Relaxed structures from a DFT study of tBuCOOH adsorbed on α-cristobalite SiO2(101) with 2.4 OSiMe3 and 2.4 OH per nm²

They can include metastable forms and reference structures, such as a clean host or a free molecule. Learned potentials proposed many of the starting structures, and made any amorphous part.

A slab (C17H58O66Si36), relaxed in r2SCAN+rVV10 with the first 40 atoms held:
177
Lattice="12.8567 0 0 -2.0524 12.6918 0 0 0 33" pbc="T T F"
H 7.08 2.814 5
H 3.353 5.987 5
H -0.375 9.16 5
H 8.755 12.333 5
H 1.73 0.184 5.474
H 10.859 3.357 5.474
H 7.132 6.53 5.474
H 3.405 9.703 5.474
O 5.86 1.102 6.332
O 2.133 4.275 6.332
O 11.262 7.448 6.332
O 7.535 10.621 6.332
Si 6.589 2.542 6.355
Si 2.862 5.715 6.355
Si -0.866 8.888 6.355
Si 8.264 12.061 6.355
Si 2.254 0.294 6.843
O 9.267 0.518 6.773
Si 11.383 3.467 6.843
O 5.539 3.691 6.773
Si 7.656 6.64 6.843
O 1.812 6.864 6.773
Si 3.929 9.813 6.843
O 10.941 10.037 6.773
O 0 2.816 6.898
O 9.129 5.989 6.898
O 5.402 9.162 6.898
O 1.675 12.335 6.898
Si 5.232 0.017 7.345
O 2.383 1.84 7.29
Si 1.505 3.19 7.345
O 11.512 5.013 7.29
Si 10.634 6.363 7.345
O 7.785 8.186 7.29
Si 6.907 9.536 7.345
O 4.058 11.358 7.29
O 7.806 2.577 7.414
O 4.078 5.75 7.414
O 0.351 8.923 7.414
O 9.48 12.096 7.414
Si 9.105 1.723 7.834
Si 5.377 4.893 7.843
Si 1.648 8.067 7.837
O 10.411 2.673 7.865
O 6.681 5.846 7.865
O 2.955 9.017 7.867
Si 10.779 11.235 7.856
O -0.774 12.191 7.865
O 5.26 0.61 8.848
O 1.528 3.801 8.85
O 10.682 7.01 8.824
O 6.922 10.167 8.84
O 8.892 1.129 9.311
O 5.183 4.294 9.327
O 1.431 7.465 9.315
O 10.609 10.638 9.35
O 9.636 5.062 10.199
O 5.851 8.242 10.234
O 0.542 1.876 10.319
Si 10.263 6.549 10.311
Si 6.493 9.721 10.332
O 2.121 11.419 10.335
Si 4.842 0.2 10.354
Si 1.152 3.37 10.363
O 11.125 0.604 10.639
Si 9.623 1.17 10.746
O 7.398 3.772 10.693
O 3.643 6.895 10.656
Si 5.89 4.334 10.779
Si 2.151 7.497 10.756
O -0.111 10.091 10.849
Si -1.622 10.668 10.845
O 3.754 1.248 10.909
O 9.146 7.553 10.901
O 0.033 4.361 10.988
O 5.395 10.727 10.964
Si 8.888 4.073 11.242
Si 5.11 7.221 11.249
O 6.142 0.262 11.307
Si 12.574 0.891 11.307
O 9.693 2.676 11.339
O 2.448 3.463 11.322
O 11.55 6.59 11.279
O 2.241 9.005 11.338
O 7.767 9.751 11.315
Si 1.397 10.387 11.349
O 5.954 5.849 11.355
O -1.557 12.175 11.427
O 8.764 0.23 11.724
O 5.039 3.407 11.776
O 1.29 6.581 11.757
O 10.33 9.744 11.811
Si 3.671 2.549 11.863
Si -0.075 5.721 11.861
Si 8.986 8.848 11.864
Si 5.336 12.084 11.852
O 8.907 4.705 12.735
O 12.455 1.502 12.803
O 5.049 7.826 12.754
H 12.086 2.383 12.909
H 8.455 5.543 12.875
H 4.692 8.712 12.871
O 1.469 10.92 12.883
O 8.677 8.335 13.348
H -0.126 8.474 13.327
H 0.783 11.47 13.309
O 3.449 2.096 13.384
O -0.301 5.393 13.42
O 5.165 11.751 13.417
H 7.875 2.184 13.529
H 11.07 8.095 13.77
H 6.178 1.876 13.906
H 3.817 5.142 13.931
C -0.763 8.113 14.139
H 10.043 0.226 14.168
C 7.196 1.791 14.29
H 6.336 9.891 14.336
H 6.865 6.041 14.432
H 2.233 6.879 14.438
H 0.942 3.621 14.469
H 5.25 4.26 14.458
H 1.75 10.277 14.56
Si 7.634 0.03 14.719
C 4.211 4.486 14.71
Si -0.182 6.444 14.716
Si 3.283 2.873 14.845
Si 8.047 8.156 14.87
H -0.712 8.851 14.941
C 7.414 12.622 15.047
H 8.488 5.681 15.055
C 7.64 6.361 15.136
H 5.615 8.487 15.121
C 6.488 9.142 15.113
O 0.053 11.734 15.061
H 1.034 1.998 15.158
H 7.287 2.446 15.162
C 1.466 3.002 15.199
C 1.582 6.617 15.275
H 7.739 11.624 15.344
O 1.623 10.204 15.534
H 4.209 5.046 15.647
H 1.97 5.71 15.735
H 10.581 5.632 15.767
H 9.683 9.748 15.815
H 9.731 0.618 15.856
C 0.634 11.037 15.874
H 3.527 12.095 15.914
H 1.652 7.428 16.005
H 3.688 0.811 16.093
H 5.143 1.815 16.124
C 11.627 5.711 16.067
H 7.216 6.24 16.137
H 10.192 8.085 16.116
C 9.33 8.748 16.083
H 6.531 9.662 16.072
C 4.055 1.833 16.176
H 1.281 3.413 16.194
C 4.59 12.085 16.155
H 11.98 4.705 16.306
H 4.859 11.057 16.399
H 6.789 0.006 17.049
H 11.676 6.31 16.981
H 8.904 8.799 17.088
H -1.662 11.862 17.096
H 3.768 2.215 17.16
H -1.118 9.37 17.184
H 1.645 0.363 17.422
C 0.317 11.007 17.364
H 0.547 8.841 17.499
C -0.199 9.605 17.722
C -0.754 12.05 17.669
H 2.365 10.551 17.959
H 1.992 12.278 17.96
C 1.591 11.287 18.173
H -0.998 12.019 18.733
H -0.417 9.57 18.791
H 1.349 11.24 19.237

A slab (C17H58O66Si36), relaxed in r2SCAN+rVV10 with the first 40 atoms held:
177
Lattice="12.8567 0 0 -2.0524 12.6918 0 0 0 33" pbc="T T F"
H 7.08 2.814 5
H 3.353 5.987 5
H -0.375 9.16 5
H 8.755 12.333 5
H 1.73 0.184 5.474
H 10.859 3.357 5.474
H 7.132 6.53 5.474
H 3.405 9.703 5.474
O 5.86 1.102 6.332
O 2.133 4.275 6.332
O 11.262 7.448 6.332
O 7.535 10.621 6.332
Si 6.589 2.542 6.355
Si 2.862 5.715 6.355
Si -0.866 8.888 6.355
Si 8.264 12.061 6.355
Si 2.254 0.294 6.843
O 9.267 0.518 6.773
Si 11.383 3.467 6.843
O 5.539 3.691 6.773
Si 7.656 6.64 6.843
O 1.812 6.864 6.773
Si 3.929 9.813 6.843
O 10.941 10.037 6.773
O 0 2.816 6.898
O 9.129 5.989 6.898
O 5.402 9.162 6.898
O 1.675 12.335 6.898
Si 5.232 0.017 7.345
O 2.383 1.84 7.29
Si 1.505 3.19 7.345
O 11.512 5.013 7.29
Si 10.634 6.363 7.345
O 7.785 8.186 7.29
Si 6.907 9.536 7.345
O 4.058 11.358 7.29
O 7.806 2.577 7.414
O 4.078 5.75 7.414
O 0.351 8.923 7.414
O 9.48 12.096 7.414
Si 9.104 1.727 7.826
Si 5.374 4.891 7.849
Si 1.648 8.065 7.846
O 10.413 2.67 7.866
O 6.682 5.841 7.866
O 2.955 9.016 7.867
Si 10.778 11.236 7.856
O -0.771 12.187 7.865
O 5.292 0.619 8.839
O 1.583 3.807 8.839
O 10.682 6.996 8.832
O 6.896 10.131 8.861
O 8.858 1.145 9.299
O 5.153 4.299 9.334
O 1.425 7.48 9.333
O 10.585 10.659 9.355
O 0.458 1.877 10.19
O 9.476 5.107 10.159
Si 4.808 0.204 10.317
Si 1.094 3.359 10.309
Si 10.178 6.56 10.302
O 5.78 8.255 10.302
O 2.081 11.422 10.267
Si 6.44 9.73 10.367
O 11.055 0.618 10.65
Si 9.565 1.217 10.739
O 3.693 1.264 10.801
O 7.292 3.751 10.785
Si 5.792 4.348 10.818
O -0.039 4.391 10.818
O 3.551 6.907 10.802
Si 2.058 7.508 10.818
O 9.098 7.622 10.849
O -0.154 10.15 10.87
Si -1.668 10.711 10.858
O 5.366 10.786 10.965
Si 12.52 0.939 11.248
Si 8.801 4.106 11.241
O 9.653 2.734 11.307
O 11.417 6.536 11.335
Si 5.035 7.258 11.341
Si 1.365 10.431 11.328
O 6.039 0.26 11.353
O 2.304 3.397 11.38
O 5.873 5.864 11.381
O 2.129 9.017 11.404
O 7.709 9.769 11.368
O -1.615 12.226 11.428
O 8.675 0.314 11.71
Si 3.574 2.5 11.836
O 4.891 3.437 11.799
Si -0.172 5.657 11.815
O 1.148 6.59 11.779
O 10.289 9.786 11.826
Si 8.953 8.872 11.871
Si 5.28 12.124 11.871
O 12.457 1.65 12.702
O 8.871 4.765 12.724
H 12.129 2.554 12.758
O 5.06 7.954 12.787
O 1.475 11.067 12.837
H 8.335 5.547 12.889
H 1.225 11.992 12.958
O 3.374 1.863 13.301
H 7.621 2.374 13.279
O -0.375 5.089 13.306
H 4.321 8.032 13.414
O 8.722 8.308 13.354
O 5.171 11.891 13.462
H 11.114 7.886 13.895
H 0.022 8.014 13.908
H 10.07 1.241 14.031
H 6.077 1.931 13.99
H 6.512 6.252 13.964
H 8.086 12.181 14.003
C 7.151 1.968 14.176
H 6.074 9.673 14.18
H 3.348 4.767 14.356
H 2.268 10.369 14.39
C 9.715 0.342 14.538
C -0.847 7.649 14.468
Si 7.844 0.284 14.586
H 0.705 2.843 14.651
H 4.901 4.036 14.769
Si -0.619 5.826 14.783
Si 7.929 8.128 14.802
Si 3.134 2.341 14.88
H 9.925 4.958 14.932
C 7.102 6.456 14.86
O 3.273 8.292 14.884
H 0.996 1.158 15.036
H 7.337 2.68 14.986
C 3.839 4.059 15.029
H 7.806 5.637 15.025
C 6.714 9.502 15.042
C 1.321 2.178 15.254
H 7.249 10.427 15.266
H -0.888 8.216 15.4
O 2.335 10.271 15.366
H 10.134 0.344 15.548
H 1.716 6.233 15.453
H 11.095 3.858 15.649
C 10.816 4.913 15.558
H 3.847 0.122 15.742
H 6.397 6.444 15.697
C 2.859 9.094 15.7
C 0.896 5.619 15.833
H 1.233 4.587 15.871
H 6.071 9.276 15.897
C 4.041 1.166 15.999
H 5.117 1.324 15.977
H 3.751 4.455 16.043
H 9.724 9.183 16.145
H 9.872 7.423 16.208
C 9.162 8.248 16.194
H 4.206 12.046 16.235
H 1.12 2.376 16.311
C 5.225 12.425 16.267
H 10.573 5.275 16.558
H 5.868 11.64 16.663
H 0.684 5.929 16.859
H 7.305 0.571 16.969
H 3.706 1.314 17.03
H 3.1 6.695 17.024
H 0.804 8.022 17.056
H 8.618 8.237 17.143
H 4.597 7.602 17.223
C 2.823 8.848 17.207
C 3.551 7.546 17.53
H 0.855 9.738 17.473
C 1.345 8.776 17.624
H 4.539 10.092 17.724
H 2.994 10.952 17.762
C 3.482 10 17.971
H 3.518 7.371 18.607
H 1.285 8.517 18.684
H 3.4 9.799 19.041

A slab (C17H58O66Si36), relaxed in r2SCAN+rVV10 with the first 40 atoms held:
177
Lattice="12.8567 0 0 -2.0524 12.6918 0 0 0 33" pbc="T T F"
H 7.08 2.814 5
H 3.353 5.987 5
H -0.375 9.16 5
H 8.755 12.333 5
H 1.73 0.184 5.474
H 10.859 3.357 5.474
H 7.132 6.53 5.474
H 3.405 9.703 5.474
O 5.86 1.102 6.332
O 2.133 4.275 6.332
O 11.262 7.448 6.332
O 7.535 10.621 6.332
Si 6.589 2.542 6.355
Si 2.862 5.715 6.355
Si -0.866 8.888 6.355
Si 8.264 12.061 6.355
Si 2.254 0.294 6.843
O 9.267 0.518 6.773
Si 11.383 3.467 6.843
O 5.539 3.691 6.773
Si 7.656 6.64 6.843
O 1.812 6.864 6.773
Si 3.929 9.813 6.843
O 10.941 10.037 6.773
O 0 2.816 6.898
O 9.129 5.989 6.898
O 5.402 9.162 6.898
O 1.675 12.335 6.898
Si 5.232 0.017 7.345
O 2.383 1.84 7.29
Si 1.505 3.19 7.345
O 11.512 5.013 7.29
Si 10.634 6.363 7.345
O 7.785 8.186 7.29
Si 6.907 9.536 7.345
O 4.058 11.358 7.29
O 7.806 2.577 7.414
O 4.078 5.75 7.414
O 0.351 8.923 7.414
O 9.48 12.096 7.414
Si 9.105 1.723 7.833
Si 5.377 4.893 7.843
Si 1.648 8.066 7.839
O 10.411 2.672 7.865
O 6.681 5.847 7.865
O 2.955 9.017 7.867
Si 10.78 11.235 7.856
O -0.774 12.191 7.865
O 5.251 0.618 8.844
O 1.535 3.803 8.847
O 10.676 7.01 8.825
O 6.916 10.169 8.839
O 8.888 1.129 9.31
O 5.187 4.295 9.328
O 1.432 7.464 9.318
O 10.611 10.637 9.35
O 9.654 5.056 10.206
O 5.868 8.233 10.238
O 0.557 1.87 10.312
Si 10.275 6.546 10.317
Si 6.502 9.717 10.334
O 2.139 11.414 10.335
Si 4.852 0.199 10.351
Si 1.164 3.365 10.36
O 11.134 0.606 10.613
O 3.651 6.897 10.65
Si 9.63 1.164 10.74
O 7.408 3.778 10.691
Si 5.896 4.329 10.779
Si 2.155 7.488 10.759
O -0.1 10.1 10.839
Si -1.615 10.666 10.843
O 3.757 1.227 10.931
O 9.159 7.541 10.927
O 0.043 4.355 10.981
O 5.404 10.714 10.982
Si 8.898 4.069 11.245
O 6.167 0.268 11.28
Si 12.576 0.889 11.293
O 9.697 2.668 11.34
O 2.461 3.457 11.314
O 11.572 6.591 11.271
Si 5.116 7.218 11.251
O 2.24 8.996 11.344
O 7.788 9.753 11.3
Si 1.409 10.382 11.341
O 5.951 5.841 11.366
O -1.556 12.173 11.427
O 8.785 0.213 11.72
O 5.052 3.388 11.768
O 1.306 6.568 11.764
O 10.347 9.737 11.812
Si 5.346 12.085 11.848
Si 3.677 2.54 11.87
Si -0.063 5.711 11.859
Si 8.996 8.849 11.872
O 8.918 4.697 12.74
O 12.444 1.499 12.788
O 5.053 7.83 12.754
H 12.072 2.38 12.893
H 8.431 5.514 12.889
H 4.693 8.714 12.868
O 1.489 10.888 12.888
H 0.943 11.586 13.279
O 3.448 2.099 13.393
H 7.799 2.192 13.439
O -0.303 5.36 13.409
H -0.137 8.401 13.395
O 8.673 8.368 13.364
O 5.146 11.783 13.414
H 3.517 5.189 13.761
H 11.03 8.066 13.757
H 6.107 1.93 13.87
H 9.973 0.312 14.233
C 7.133 1.84 14.23
C -0.822 8.054 14.174
H 5.048 4.463 14.256
H 6.733 6.128 14.273
H 6.342 9.952 14.282
H 0.835 3.508 14.463
H 1.796 10.101 14.455
C 4.007 4.614 14.552
Si 7.557 0.091 14.71
Si -0.314 6.359 14.749
Si 3.231 2.939 14.819
H 2.104 6.885 14.792
Si 7.983 8.165 14.857
H 8.281 5.662 15.015
C 7.467 6.386 15.042
H -0.788 8.787 14.98
C 9.378 0.019 15.101
H 1.059 1.889 15.136
H 7.259 2.525 15.074
H 5.569 8.612 15.125
C 6.47 9.226 15.084
C 1.409 2.924 15.183
O 1.804 9.882 15.417
O 0.538 11.728 15.432
H 7.662 11.725 15.423
H 4.005 5.227 15.455
H 10.362 5.486 15.526
C 1.376 6.494 15.506
H 9.608 0.726 15.905
H 1.742 5.543 15.887
C 11.367 5.557 15.945
H 3.402 12.251 15.854
H 6.96 6.269 16.005
H 9.573 9.688 15.956
H 6.541 9.781 16.022
C 1.066 10.81 16.032
H 5.179 2.07 16.112
H 10.121 8.021 16.139
C 9.241 8.662 16.135
C 4.458 12.154 16.11
C 4.094 2.066 16.209
H 1.198 3.307 16.184
H 11.707 4.541 16.16
H 3.746 1.035 16.263
H 1.335 7.201 16.338
H 4.662 11.098 16.296
H 11.308 6.097 16.894
H 6.685 0.018 17.035
H 8.792 8.626 17.131
H 3.837 2.555 17.153
H -0.189 8.699 17.206
H -1.22 10.139 17.259
C 0.904 10.566 17.53
H 2.313 8.906 17.66
C -0.335 9.668 17.688
H -0.179 12.433 17.781
H 3.021 10.484 18.014
C 2.126 9.871 18.13
C 0.654 11.897 18.236
H 1.537 12.537 18.189
H -0.518 9.494 18.75
H 1.959 9.71 19.197
H 0.424 11.712 19.287

A slab (C17H58O66Si36), relaxed in r2SCAN+rVV10 with the first 40 atoms held:
177
Lattice="12.8567 0 0 -2.0524 12.6918 0 0 0 33" pbc="T T F"
H 7.08 2.814 5
H 3.353 5.987 5
H -0.375 9.16 5
H 8.755 12.333 5
H 1.73 0.184 5.474
H 10.859 3.357 5.474
H 7.132 6.53 5.474
H 3.405 9.703 5.474
O 5.86 1.102 6.332
O 2.133 4.275 6.332
O 11.262 7.448 6.332
O 7.535 10.621 6.332
Si 6.589 2.542 6.355
Si 2.862 5.715 6.355
Si -0.866 8.888 6.355
Si 8.264 12.061 6.355
Si 2.254 0.294 6.843
O 9.267 0.518 6.773
Si 11.383 3.467 6.843
O 5.539 3.691 6.773
Si 7.656 6.64 6.843
O 1.812 6.864 6.773
Si 3.929 9.813 6.843
O 10.941 10.037 6.773
O 0 2.816 6.898
O 9.129 5.989 6.898
O 5.402 9.162 6.898
O 1.675 12.335 6.898
Si 5.232 0.017 7.345
O 2.383 1.84 7.29
Si 1.505 3.19 7.345
O 11.512 5.013 7.29
Si 10.634 6.363 7.345
O 7.785 8.186 7.29
Si 6.907 9.536 7.345
O 4.058 11.358 7.29
O 7.806 2.577 7.414
O 4.078 5.75 7.414
O 0.351 8.923 7.414
O 9.48 12.096 7.414
Si 9.104 1.721 7.832
Si 5.376 4.892 7.845
Si 1.648 8.069 7.838
O 10.409 2.67 7.868
O 6.681 5.846 7.866
O 2.957 9.017 7.865
Si 10.778 11.233 7.856
O -0.774 12.189 7.865
O 5.278 0.641 8.834
O 10.676 7.022 8.818
O 6.958 10.152 8.844
O 1.505 3.786 8.857
O 8.889 1.1 9.304
O 5.179 4.298 9.332
O 1.425 7.493 9.323
O 10.584 10.635 9.346
O 9.581 5.113 10.195
Si 4.801 0.238 10.32
Si 10.226 6.592 10.306
O 5.807 8.29 10.265
Si 6.491 9.75 10.335
O 2.059 11.469 10.253
O 0.466 1.926 10.379
Si 1.096 3.415 10.383
O 11.071 0.566 10.736
Si 9.593 1.198 10.745
O 7.368 3.788 10.741
O 3.606 6.937 10.693
Si 5.862 4.36 10.795
Si 2.12 7.561 10.775
O -0.133 10.089 10.825
Si -1.64 10.678 10.838
O 3.718 1.301 10.856
O 9.105 7.613 10.864
O 5.413 10.829 10.869
O 0.019 4.471 10.962
Si 8.874 4.103 11.245
O 6.066 0.283 11.325
O 9.692 2.713 11.281
O 2.397 3.497 11.341
O 5.927 5.883 11.349
O 11.491 6.654 11.296
Si 5.078 7.254 11.274
O 2.231 9.079 11.338
Si 1.369 10.449 11.31
Si 12.537 0.904 11.357
O 7.724 9.773 11.374
O -1.552 12.196 11.39
O 8.68 0.349 11.785
Si 3.627 2.579 11.846
O 4.989 3.451 11.796
O 1.235 6.686 11.784
O 10.302 9.779 11.822
Si 5.285 12.121 11.828
Si -0.117 5.802 11.874
Si 8.967 8.865 11.883
O 8.936 4.695 12.748
O 12.457 1.554 12.825
O 5.033 7.829 12.79
O 1.423 11.066 12.812
H 8.469 5.514 12.938
H 4.585 8.666 12.951
H 1.037 11.937 12.956
O 3.409 2.044 13.346
H 11.645 1.488 13.369
O -0.339 5.503 13.433
O 8.698 8.312 13.365
O 5.118 11.669 13.361
H 9.585 0.961 13.47
H 7.996 11.312 13.463
H -0.146 8.619 13.55
H 7.553 2.068 13.809
H 9.629 11.808 13.94
H 5.847 1.662 13.997
H 11.049 8.206 13.971
H 6.719 5.987 14.118
H 6.263 9.713 14.243
O 10.112 1.179 14.255
H 1.161 4.014 14.304
H 4.061 4.981 14.287
C -0.781 8.191 14.332
C 8.638 11.55 14.313
H 2.226 6.95 14.398
C 6.829 1.579 14.465
H 0.777 2.382 14.776
H 5.37 3.926 14.816
Si -0.174 6.487 14.77
Si 7.98 8.012 14.836
Si 5.207 12.499 14.797
Si 3.194 2.729 14.853
C 7.408 6.243 14.928
H 8.723 10.667 14.937
C 1.425 3.224 15.005
C 4.33 4.198 15.001
H 8.211 5.505 14.97
C 10.086 0.013 15.091
C 6.506 9.115 15.119
H -0.716 8.857 15.197
H 12.662 0.814 15.292
C 1.614 6.683 15.264
H 6.816 2.147 15.399
H 5.633 8.504 15.359
O 6.706 12.389 15.44
H 3.074 11.57 15.565
H 2.045 5.795 15.722
H 10.678 5.453 15.788
H 3.002 0.512 15.922
H 6.835 6.142 15.855
H 6.682 9.807 15.944
H 1.203 3.567 16.019
H 4.27 4.638 16.001
H 1.694 7.504 15.983
C 4.085 11.625 15.973
C 3.568 1.425 16.124
C 11.706 5.638 16.108
H 9.715 9.262 16.144
H 4.44 10.606 16.128
H 10.644 11.946 16.114
C 12.353 0.289 16.193
H 4.623 1.166 16.172
H 10.819 2.532 16.175
H 10.007 7.532 16.19
C 9.227 8.289 16.194
H -0.704 4.667 16.325
C 10.839 0.362 16.407
C 10.443 1.771 16.859
H 9.357 1.871 16.913
H 4.038 12.119 16.945
H 0.011 0.746 17.041
H 11.682 6.213 17.037
H 3.266 1.781 17.113
H 8.708 8.226 17.155
H 8.564 11.022 17.184
C 8.404 12.054 17.502
H 7.36 12.161 17.794
H 10.854 1.964 17.853
H 9.029 12.23 18.38

A slab (C17H58O66Si36), relaxed in r2SCAN+rVV10 with the first 40 atoms held:
177
Lattice="12.8567 0 0 -2.0524 12.6918 0 0 0 33" pbc="T T F"
H 7.08 2.814 5
H 3.353 5.987 5
H -0.375 9.16 5
H 8.755 12.333 5
H 1.73 0.184 5.474
H 10.859 3.357 5.474
H 7.132 6.53 5.474
H 3.405 9.703 5.474
O 5.86 1.102 6.332
O 2.133 4.275 6.332
O 11.262 7.448 6.332
O 7.535 10.621 6.332
Si 6.589 2.542 6.355
Si 2.862 5.715 6.355
Si -0.866 8.888 6.355
Si 8.264 12.061 6.355
Si 2.254 0.294 6.843
O 9.267 0.518 6.773
Si 11.383 3.467 6.843
O 5.539 3.691 6.773
Si 7.656 6.64 6.843
O 1.812 6.864 6.773
Si 3.929 9.813 6.843
O 10.941 10.037 6.773
O 0 2.816 6.898
O 9.129 5.989 6.898
O 5.402 9.162 6.898
O 1.675 12.335 6.898
Si 5.232 0.017 7.345
O 2.383 1.84 7.29
Si 1.505 3.19 7.345
O 11.512 5.013 7.29
Si 10.634 6.363 7.345
O 7.785 8.186 7.29
Si 6.907 9.536 7.345
O 4.058 11.358 7.29
O 7.806 2.577 7.414
O 4.078 5.75 7.414
O 0.351 8.923 7.414
O 9.48 12.096 7.414
Si 9.102 1.724 7.83
Si 1.648 8.069 7.836
O 10.411 2.669 7.867
Si 5.376 4.889 7.85
O 6.681 5.844 7.866
O 2.958 9.013 7.866
Si 10.78 11.233 7.858
O -0.775 12.193 7.865
O 5.282 0.639 8.831
O 10.679 6.998 8.831
O 6.914 10.156 8.848
O 1.536 3.799 8.851
O 8.855 1.132 9.303
O 5.181 4.294 9.339
O 1.416 7.475 9.313
O 10.62 10.633 9.353
O 9.59 5.057 10.191
O 2.129 11.4 10.205
Si 4.832 0.186 10.316
O 0.5 1.865 10.273
Si 1.125 3.353 10.35
Si 10.242 6.535 10.312
O 5.868 8.225 10.257
Si 6.499 9.71 10.346
O 11.086 0.588 10.593
O 3.625 6.914 10.646
Si 9.59 1.164 10.731
O 7.359 3.761 10.759
Si 5.847 4.322 10.813
Si 2.129 7.51 10.756
Si -1.609 10.667 10.85
O 3.743 1.242 10.856
O 9.134 7.55 10.901
O -0.094 10.115 10.87
O 0.005 4.352 10.958
O 5.394 10.702 10.995
O 6.12 0.238 11.29
Si 12.529 0.884 11.26
O 9.674 2.669 11.331
O 2.391 3.414 11.348
Si 8.867 4.068 11.253
O 11.518 6.565 11.297
Si 5.087 7.221 11.26
O 7.782 9.755 11.321
Si 1.433 10.437 11.315
O 5.906 5.837 11.392
O 2.215 9.011 11.355
O -1.601 12.179 11.427
O 8.742 0.223 11.716
O 1.27 6.572 11.739
O 4.974 3.401 11.807
Si -0.088 5.703 11.847
O 10.352 9.726 11.815
Si 3.628 2.501 11.858
Si 8.999 8.844 11.867
Si 5.312 12.077 11.852
O 12.381 1.524 12.746
O 8.941 4.704 12.744
O 1.593 11.241 12.687
H 12.007 2.409 12.811
O 5.005 7.84 12.76
H 8.506 5.548 12.894
H 4.617 8.717 12.851
O 3.388 1.987 13.354
O -0.282 5.346 13.405
O 8.703 8.334 13.357
H 0.156 8.435 13.435
O 5.147 11.791 13.43
H 8.052 2.215 13.476
H 1.423 10.992 13.617
H 6.33 2.012 13.807
H 11.328 8.176 13.883
H -0.535 12.354 13.902
H 10.072 0.071 14.144
C 7.332 1.87 14.219
C -0.501 8.084 14.236
H 6.362 9.907 14.308
H 6.86 6.037 14.399
H 2.39 6.527 14.378
H 1.137 3.585 14.462
Si 7.659 0.099 14.688
Si -0.051 6.344 14.724
H 0.523 1.992 14.847
H -1.111 10.964 14.82
Si 3.001 2.079 14.942
Si 8.047 8.154 14.866
C -0.791 12.002 14.902
C 7.428 12.602 15.049
H 7.436 2.529 15.086
C 1.277 2.727 15.122
H 8.46 5.676 15.078
C 7.613 6.362 15.125
H 5.616 8.514 15.083
H -0.365 8.764 15.08
C 6.494 9.161 15.092
C 1.742 6.335 15.238
H 4.357 4.114 15.274
O 1.293 11.037 15.345
H -1.623 12.593 15.276
H 7.69 11.626 15.459
O 3.201 0.605 15.645
H 2.053 5.396 15.696
H 2.174 11.224 15.695
H 9.785 0.67 15.776
C 4.23 3.166 15.804
H 10.665 5.678 15.758
C 0.43 12.094 15.8
H 5.207 2.686 15.864
H 9.59 9.78 15.855
H 5.596 0.003 16.01
H 1.916 7.133 15.965
H 1.093 3.053 16.148
C 11.711 5.67 16.068
H 7.159 6.253 16.115
H 10.241 8.155 16.064
C 9.324 8.744 16.084
H 6.521 9.685 16.051
C 4.551 12.29 16.139
H 4.496 11.202 16.228
H 11.981 4.636 16.295
H 3.902 3.39 16.822
H 11.796 6.251 16.99
H 8.928 8.72 17.102
H -0.114 9.754 17.127
H -1.638 10.654 17.115
H 4.94 12.682 17.082
H 0.436 0.525 17.32
C 0.139 11.906 17.322
C -0.64 10.611 17.552
H 1.944 1.326 17.785
H 2.041 10.954 17.837
H 4.118 0.034 17.93
C 1.379 0.396 17.855
C 1.456 11.838 18.1
H -0.758 10.438 18.624
H 1.14 0.228 18.907
H 1.242 11.774 19.169
